Relaxed structures from a DFT study of the reaction SiCl2(g) + H* → SiHCl2* (insertion in a surface bond) at a surface Si atom on H-covered Si0.75Ge0.25(001)-2×1, strained to the lattice of Si (−1.0%)

They can include metastable forms and reference structures, such as a clean host or a free molecule. Learned potentials proposed many of the starting structures, and made any amorphous part.

A slab (Cl2Ge27H48Si86), relaxed in r2SCAN+rVV10 with the first 64 atoms held:
163
Lattice="15.3748 0 0 0 15.3748 0 0 0 25" pbc="T T F"
H 1.922 0.796 6.033
H 5.766 0.796 6.033
H 9.609 0.796 6.033
H 13.453 0.758 6
H 1.922 3.047 6.033
H 5.766 3.047 6.033
H 9.609 3.047 6.033
H 13.453 3.085 6
H 1.922 4.64 6.033
H 5.766 4.64 6.033
H 9.609 4.602 6
H 13.453 4.602 6
H 1.922 6.891 6.033
H 5.766 6.891 6.033
H 9.609 6.929 6
H 13.453 6.929 6
H 1.922 8.446 6
H 5.766 8.483 6.033
H 9.609 8.483 6.033
H 13.453 8.483 6.033
H 5.766 10.735 6.033
H 9.609 10.735 6.033
H 13.453 10.735 6.033
H 1.922 10.773 6
H 1.922 12.327 6.033
H 5.766 12.327 6.033
H 9.609 12.327 6.033
H 13.453 12.327 6.033
H 1.922 14.579 6.033
H 5.766 14.579 6.033
H 9.609 14.579 6.033
H 13.453 14.579 6.033
Si 1.922 1.922 7.009
Si 5.766 1.922 7.009
Si 9.609 1.922 7.009
Ge 13.453 1.922 7.009
Si 1.922 5.766 7.009
Si 5.766 5.766 7.009
Ge 9.609 5.766 7.009
Ge 13.453 5.766 7.009
Ge 1.922 9.609 7.009
Si 5.766 9.609 7.009
Si 9.609 9.609 7.009
Si 13.453 9.609 7.009
Si 1.922 13.453 7.009
Si 5.766 13.453 7.009
Si 9.609 13.453 7.009
Si 13.453 13.453 7.009
Si 0 1.922 8.391
Ge 3.844 1.922 8.391
Si 7.687 1.922 8.391
Si 11.531 1.922 8.391
Ge 0 5.766 8.391
Si 3.844 5.766 8.391
Si 7.687 5.766 8.391
Si 11.531 5.766 8.391
Si 0 9.609 8.391
Si 3.844 9.609 8.391
Si 7.687 9.609 8.391
Si 11.531 9.609 8.391
Ge 0 13.453 8.391
Ge 3.844 13.453 8.391
Si 7.687 13.453 8.391
Si 11.531 13.453 8.391
Si 7.63 3.847 9.744
Si 11.574 3.843 9.739
Si 7.68 11.53 9.742
Si 11.547 11.531 9.739
Si 7.654 0.001 9.762
Si 15.352 0.024 9.775
Si 15.35 3.818 9.775
Si 3.859 3.868 9.774
Si 0.01 7.714 9.76
Si 3.865 7.689 9.753
Ge 7.647 7.684 9.796
Ge 11.543 7.689 9.777
Si -0.001 11.505 9.763
Si 3.858 11.508 9.764
Ge 3.874 15.371 9.843
Ge 11.56 15.373 9.791
Si 9.614 11.529 11.044
Si 1.885 0.007 11.108
Si 1.917 3.844 11.069
Ge 9.601 3.846 11.066
Si 1.935 7.69 11.063
Si 9.605 7.694 11.123
Si 1.928 11.522 11.065
Si 9.575 15.371 11.083
Si 13.486 0 11.227
Si 5.754 3.848 11.192
Si 13.448 3.809 11.188
Si 5.721 7.684 11.22
Ge 13.497 7.722 11.231
Ge 13.459 11.534 11.21
Ge 5.775 11.551 11.217
Si 5.806 15.357 11.254
Si 1.914 1.935 12.406
Si 9.604 1.903 12.418
Si 1.911 5.767 12.39
Si 9.623 5.779 12.436
Si 1.924 9.605 12.395
Si 9.628 9.629 12.402
Si 1.923 13.443 12.394
Si 9.596 13.441 12.375
Si 13.428 1.91 12.602
Ge 13.468 5.734 12.64
Si 13.498 13.473 12.625
Ge 5.72 1.936 12.656
Ge 5.712 5.758 12.659
Ge 5.768 9.584 12.686
Si 13.466 9.632 12.68
Si 5.783 13.471 12.675
Ge 0.06 1.929 13.911
Si 11.438 1.904 13.871
Si 3.68 1.957 13.937
Si 0.123 5.772 13.902
Si 3.673 5.757 13.937
Si 11.438 5.78 13.91
Si 0.116 9.614 13.898
Si 3.702 9.579 13.922
Si 7.843 9.621 13.921
Si 11.44 9.615 13.898
Si 0.116 13.438 13.894
Si 7.818 13.433 13.901
Si 3.738 13.46 13.88
Ge 11.454 13.451 13.885
Ge 7.782 1.868 13.973
Ge 7.788 5.833 13.973
Si 10.843 0.013 15.137
Ge 8.531 3.846 15.148
Si 10.959 3.834 15.115
Si 0.674 3.873 15.148
Si 0.69 7.694 15.127
Si 10.868 7.703 15.14
Si 0.688 11.528 15.133
Si 8.425 11.534 15.139
Si 10.828 11.513 15.14
Si 0.676 15.345 15.139
Si 3.061 3.855 15.166
Si 3.092 7.679 15.153
Si 8.47 7.76 15.197
Ge 3.131 11.534 15.161
Si 8.447 15.301 15.178
Ge 3.115 15.371 15.169
H 11.412 0.014 16.517
H 11.498 3.81 16.506
H 0.115 3.887 16.532
H 0.123 7.693 16.508
H 3.624 7.688 16.546
H 11.443 7.715 16.517
H 0.129 11.528 16.516
H 7.878 11.542 16.528
H 11.379 11.528 16.527
H 0.118 15.331 16.522
H 3.533 3.856 16.571
H 7.955 7.794 16.594
H 3.693 11.552 16.589
H 3.669 15.344 16.597
H 7.927 15.259 16.573
H 8.137 3.847 16.744
Cl 5.848 2.204 17.194
Cl 5.852 5.5 17.182
Si 6.91 3.853 18.01

A slab (Cl2Ge27H48Si86), relaxed in r2SCAN+rVV10 with the first 64 atoms held:
163
Lattice="15.3748 0 0 0 15.3748 0 0 0 25" pbc="T T F"
H 1.922 0.796 6.033
H 5.766 0.796 6.033
H 9.609 0.796 6.033
H 13.453 0.758 6
H 1.922 3.047 6.033
H 5.766 3.047 6.033
H 9.609 3.047 6.033
H 13.453 3.085 6
H 1.922 4.64 6.033
H 5.766 4.64 6.033
H 9.609 4.602 6
H 13.453 4.602 6
H 1.922 6.891 6.033
H 5.766 6.891 6.033
H 9.609 6.929 6
H 13.453 6.929 6
H 1.922 8.446 6
H 5.766 8.483 6.033
H 9.609 8.483 6.033
H 13.453 8.483 6.033
H 5.766 10.735 6.033
H 9.609 10.735 6.033
H 13.453 10.735 6.033
H 1.922 10.773 6
H 1.922 12.327 6.033
H 5.766 12.327 6.033
H 9.609 12.327 6.033
H 13.453 12.327 6.033
H 1.922 14.579 6.033
H 5.766 14.579 6.033
H 9.609 14.579 6.033
H 13.453 14.579 6.033
Si 1.922 1.922 7.009
Si 5.766 1.922 7.009
Si 9.609 1.922 7.009
Ge 13.453 1.922 7.009
Si 1.922 5.766 7.009
Si 5.766 5.766 7.009
Ge 9.609 5.766 7.009
Ge 13.453 5.766 7.009
Ge 1.922 9.609 7.009
Si 5.766 9.609 7.009
Si 9.609 9.609 7.009
Si 13.453 9.609 7.009
Si 1.922 13.453 7.009
Si 5.766 13.453 7.009
Si 9.609 13.453 7.009
Si 13.453 13.453 7.009
Si 0 1.922 8.391
Ge 3.844 1.922 8.391
Si 7.687 1.922 8.391
Si 11.531 1.922 8.391
Ge 0 5.766 8.391
Si 3.844 5.766 8.391
Si 7.687 5.766 8.391
Si 11.531 5.766 8.391
Si 0 9.609 8.391
Si 3.844 9.609 8.391
Si 7.687 9.609 8.391
Si 11.531 9.609 8.391
Ge 0 13.453 8.391
Ge 3.844 13.453 8.391
Si 7.687 13.453 8.391
Si 11.531 13.453 8.391
Si 7.633 3.847 9.741
Si 11.576 3.842 9.736
Si 7.68 11.529 9.742
Si 11.544 11.531 9.739
Si 7.657 0 9.761
Si 15.347 0.025 9.777
Si 15.348 3.818 9.774
Si 3.86 3.869 9.771
Si 0.007 7.713 9.764
Si 3.866 7.689 9.755
Ge 7.65 7.686 9.797
Ge 11.544 7.689 9.78
Si 3.857 11.508 9.764
Si 15.371 11.506 9.762
Ge 3.875 15.371 9.843
Ge 11.562 15.373 9.792
Si 9.612 11.529 11.047
Si 1.883 0.007 11.105
Si 1.916 3.844 11.063
Ge 9.605 3.844 11.059
Si 1.935 7.692 11.067
Si 9.606 7.693 11.127
Si 1.926 11.524 11.064
Si 9.577 15.371 11.083
Si 13.484 0.008 11.236
Si 5.756 3.85 11.186
Si 13.447 3.803 11.188
Si 5.724 7.688 11.221
Ge 13.495 7.713 11.242
Ge 5.774 11.549 11.216
Ge 13.456 11.539 11.209
Si 5.809 15.354 11.25
Si 1.908 1.938 12.399
Si 9.607 1.902 12.411
Si 1.906 5.764 12.389
Si 9.632 5.773 12.43
Si 1.918 9.61 12.398
Si 9.627 9.63 12.406
Si 1.92 13.445 12.393
Si 9.593 13.442 12.376
Ge 5.738 1.935 12.643
Si 13.421 1.918 12.621
Si 13.492 13.477 12.628
Ge 13.462 5.716 12.652
Ge 5.734 5.76 12.653
Ge 5.769 9.586 12.69
Si 13.459 9.636 12.674
Si 5.784 13.467 12.672
Ge 0.068 1.937 13.923
Si 11.421 1.917 13.887
Si 3.691 1.953 13.905
Si 3.687 5.747 13.915
Si 0.125 5.756 13.91
Si 11.429 5.755 13.923
Si 0.105 9.622 13.894
Si 3.702 9.601 13.924
Si 7.838 9.631 13.929
Si 11.44 9.618 13.9
Si 0.113 13.443 13.894
Si 7.815 13.432 13.904
Si 3.738 13.458 13.876
Ge 11.448 13.456 13.89
Ge 7.798 1.9 13.961
Ge 7.809 5.776 13.966
Si 10.826 0.016 15.14
Si 10.894 3.829 15.149
Si 0.657 7.695 15.117
Si 3.073 7.677 15.101
Si 8.471 7.736 15.145
Si 10.886 7.695 15.129
Si 0.679 11.533 15.134
Si 10.829 11.515 15.144
Si 0.684 15.347 15.14
Ge 3.123 0.003 15.155
Si 3.109 3.847 15.16
Si 0.713 3.87 15.173
Ge 3.119 11.545 15.173
Si 8.427 11.539 15.152
Si 8.427 15.317 15.162
Ge 8.463 3.833 15.268
Si 5.744 7.719 16.231
H 11.39 0.012 16.522
H 3.673 3.833 16.538
H 11.503 3.806 16.511
H 0.12 7.694 16.509
H 3.508 7.667 16.548
H 11.436 7.713 16.517
H 0.117 11.532 16.516
H 11.384 11.529 16.529
H 7.887 11.557 16.54
H 0.135 15.332 16.527
H 0.158 3.886 16.558
H 8.047 7.756 16.592
H 3.676 11.574 16.599
H 7.893 15.292 16.555
H 3.694 15.369 16.58
H 7.926 3.826 16.703
Cl 5.766 6.052 17.513
Cl 5.718 9.338 17.573

A slab (Cl2Ge27H48Si86), relaxed in r2SCAN+rVV10 with the first 64 atoms held:
163
Lattice="15.3748 0 0 0 15.3748 0 0 0 25" pbc="T T F"
H 1.922 0.796 6.033
H 5.766 0.796 6.033
H 9.609 0.796 6.033
H 13.453 0.758 6
H 1.922 3.047 6.033
H 5.766 3.047 6.033
H 9.609 3.047 6.033
H 13.453 3.085 6
H 1.922 4.64 6.033
H 5.766 4.64 6.033
H 9.609 4.602 6
H 13.453 4.602 6
H 1.922 6.891 6.033
H 5.766 6.891 6.033
H 9.609 6.929 6
H 13.453 6.929 6
H 1.922 8.446 6
H 5.766 8.483 6.033
H 9.609 8.483 6.033
H 13.453 8.483 6.033
H 5.766 10.735 6.033
H 9.609 10.735 6.033
H 13.453 10.735 6.033
H 1.922 10.773 6
H 1.922 12.327 6.033
H 5.766 12.327 6.033
H 9.609 12.327 6.033
H 13.453 12.327 6.033
H 1.922 14.579 6.033
H 5.766 14.579 6.033
H 9.609 14.579 6.033
H 13.453 14.579 6.033
Si 1.922 1.922 7.009
Si 5.766 1.922 7.009
Si 9.609 1.922 7.009
Ge 13.453 1.922 7.009
Si 1.922 5.766 7.009
Si 5.766 5.766 7.009
Ge 9.609 5.766 7.009
Ge 13.453 5.766 7.009
Ge 1.922 9.609 7.009
Si 5.766 9.609 7.009
Si 9.609 9.609 7.009
Si 13.453 9.609 7.009
Si 1.922 13.453 7.009
Si 5.766 13.453 7.009
Si 9.609 13.453 7.009
Si 13.453 13.453 7.009
Si 0 1.922 8.391
Ge 3.844 1.922 8.391
Si 7.687 1.922 8.391
Si 11.531 1.922 8.391
Ge 0 5.766 8.391
Si 3.844 5.766 8.391
Si 7.687 5.766 8.391
Si 11.531 5.766 8.391
Si 0 9.609 8.391
Si 3.844 9.609 8.391
Si 7.687 9.609 8.391
Si 11.531 9.609 8.391
Ge 0 13.453 8.391
Ge 3.844 13.453 8.391
Si 7.687 13.453 8.391
Si 11.531 13.453 8.391
Si 7.629 3.848 9.743
Si 11.574 3.843 9.736
Si 7.677 11.528 9.744
Si 11.542 11.531 9.739
Si 7.657 0 9.76
Ge 11.564 -0.001 9.791
Si 15.35 0.025 9.776
Si 15.35 3.817 9.772
Si 3.859 3.869 9.771
Si 0.01 7.713 9.763
Si 3.866 7.69 9.756
Ge 7.648 7.686 9.797
Ge 11.543 7.689 9.78
Si 0 11.506 9.761
Si 3.857 11.507 9.764
Ge 3.876 15.371 9.843
Si 9.61 11.529 11.047
Si 1.885 0.007 11.106
Si 1.916 3.845 11.063
Ge 9.602 3.845 11.06
Si 1.935 7.691 11.068
Si 9.603 7.693 11.128
Si 1.928 11.521 11.067
Si 9.579 15.371 11.079
Si 13.487 0.009 11.233
Si 13.448 3.801 11.182
Si 5.753 3.852 11.19
Si 5.724 7.689 11.223
Ge 13.497 7.713 11.237
Ge 5.771 11.546 11.221
Ge 13.457 11.541 11.203
Si 5.81 15.353 11.251
Si 1.911 1.938 12.399
Si 9.609 1.902 12.409
Si 1.911 5.763 12.389
Si 9.623 5.776 12.435
Si 1.927 9.607 12.401
Si 9.621 9.629 12.411
Si 1.922 13.444 12.393
Si 9.596 13.444 12.374
Ge 5.737 1.935 12.644
Si 13.426 1.918 12.618
Ge 13.468 5.712 12.641
Si 13.498 13.478 12.624
Ge 5.714 5.764 12.659
Ge 5.753 9.583 12.7
Si 13.466 9.639 12.663
Si 5.784 13.467 12.675
Ge 0.07 1.937 13.922
Si 11.426 1.915 13.882
Si 3.69 1.954 13.909
Si 11.437 5.748 13.909
Si 0.123 5.756 13.902
Si 3.673 5.769 13.935
Si 0.106 9.622 13.886
Si 3.692 9.576 13.949
Si 7.827 9.644 13.941
Si 11.451 9.626 13.887
Si 0.116 13.441 13.893
Si 7.819 13.435 13.901
Si 3.738 13.456 13.879
Ge 11.455 13.459 13.883
Ge 7.8 1.898 13.958
Ge 7.791 5.767 13.976
Si 10.831 0.017 15.138
Si 10.903 3.828 15.143
Si 0.653 7.694 15.105
Si 8.528 7.734 15.081
Si 10.916 7.696 15.11
Si 0.678 11.53 15.13
Si 10.842 11.519 15.137
Si 0.684 15.347 15.139
Ge 3.123 0.002 15.156
Si 0.712 3.873 15.169
Si 3.109 3.851 15.158
Si 3.044 7.674 15.158
Ge 3.12 11.54 15.171
Si 8.443 11.55 15.155
Si 8.433 15.318 15.161
Ge 8.474 3.825 15.269
H 11.397 0.013 16.519
H 3.669 3.834 16.539
H 11.512 3.809 16.506
H 0.086 7.693 16.486
H 11.423 7.713 16.514
H 0.113 11.529 16.511
H 11.398 11.529 16.522
H 7.92 11.583 16.549
H 0.134 15.331 16.526
H 0.155 3.888 16.553
H 3.491 7.661 16.572
H 8.131 7.75 16.604
H 3.666 11.58 16.603
H 7.898 15.292 16.554
H 3.692 15.369 16.582
H 7.95 3.808 16.708
Cl 5.821 9.365 17.117
Cl 5.868 6.082 17.181
Si 6.921 7.753 17.954
